Relaxed crystal structures

KAu4Ga4 (I422), relaxed in r2SCAN:
{"group": "I422", "cell": {"a": 8.871, "c": 4.869}, "sites": [["K", "2a", 0, 0, 0], ["Au", "8j", 0.1814, 0.6814, 0.25], ["Ga", "8j", 0.3883, 0.8883, 0.25]]}

K2Au15Pb2 (R-3m), relaxed in r2SCAN:
{"group": "R-3m", "cell": {"a": 10.042, "c": 13.698}, "sites": [["K", "6c", 0, 0, 0.3558], ["Pb", "6c", 0, 0, 0.106], ["Au", "9d", 0.5, 0, 0.5], ["Au", "18f", 0.3289, 0, 0], ["Au", "18h", 0.4974, 0.5026, 0.1632]]}

KAu3Zn2 (P6/mmm), relaxed in r2SCAN:
{"group": "P6/mmm", "cell": {"a": 6.06, "c": 3.889}, "sites": [["K", "1a", 0, 0, 0], ["Zn", "2c", "1/3", "2/3", 0], ["Au", "3g", 0.5, 0, 0.5]]}

KMg2Au3 (P6/mmm), relaxed in r2SCAN:
{"group": "P6/mmm", "cell": {"a": 6.103, "c": 4.2}, "sites": [["K", "1a", 0, 0, 0], ["Mg", "2c", "1/3", "2/3", 0], ["Au", "3g", 0.5, 0, 0.5]]}

KAu3Cd2 (P6/mmm), relaxed in r2SCAN:
{"group": "P6/mmm", "cell": {"a": 5.961, "c": 4.482}, "sites": [["K", "1a", 0, 0, 0], ["Cd", "2c", "1/3", "2/3", 0], ["Au", "3g", 0.5, 0, 0.5]]}

KAu3Ga2 (P6/mmm), relaxed in r2SCAN:
{"group": "P6/mmm", "cell": {"a": 6.204, "c": 3.849}, "sites": [["K", "1a", 0, 0, 0], ["Ga", "2c", "1/3", "2/3", 0], ["Au", "3g", 0.5, 0, 0.5]]}

KCuAu3Zn (P-6m2), relaxed in r2SCAN:
{"group": "P-6m2", "cell": {"a": 5.845, "c": 4.014}, "sites": [["K", "1a", 0, 0, 0], ["Cu", "1c", "1/3", "2/3", 0], ["Zn", "1e", "2/3", "1/3", 0], ["Au", "3k", 0.4985, 0.5015, 0.5]]}

K2Au7Zn3 (P-6m2), relaxed in r2SCAN:
{"group": "P-6m2", "cell": {"a": 5.873, "c": 8.324}, "sites": [["K", "1a", 0, 0, 0], ["K", "1b", 0, 0, 0.5], ["Zn", "1c", "1/3", "2/3", 0], ["Zn", "1e", "2/3", "1/3", 0], ["Zn", "1d", "1/3", "2/3", 0.5], ["Au", "1f", "2/3", "1/3", 0.5], ["Au", "6n", 0.4978, 0.5022, 0.2405]]}

KAgAu2Zn2 (Cmmm), relaxed in r2SCAN:
{"group": "Cmmm", "cell": {"a": 6.087, "b": 10.268, "c": 3.956}, "sites": [["K", "2a", 0, 0, 0], ["Zn", "4i", 0, 0.3262, 0], ["Ag", "2c", 0.5, 0, 0.5], ["Au", "4f", 0.25, 0.25, 0.5]]}

KAu2Zn2Ga (Cmmm), relaxed in r2SCAN:
{"group": "Cmmm", "cell": {"a": 5.876, "b": 9.963, "c": 4.151}, "sites": [["K", "2a", 0, 0, 0], ["Au", "4i", 0, 0.3337, 0], ["Ga", "2c", 0.5, 0, 0.5], ["Zn", "4f", 0.25, 0.25, 0.5]]}
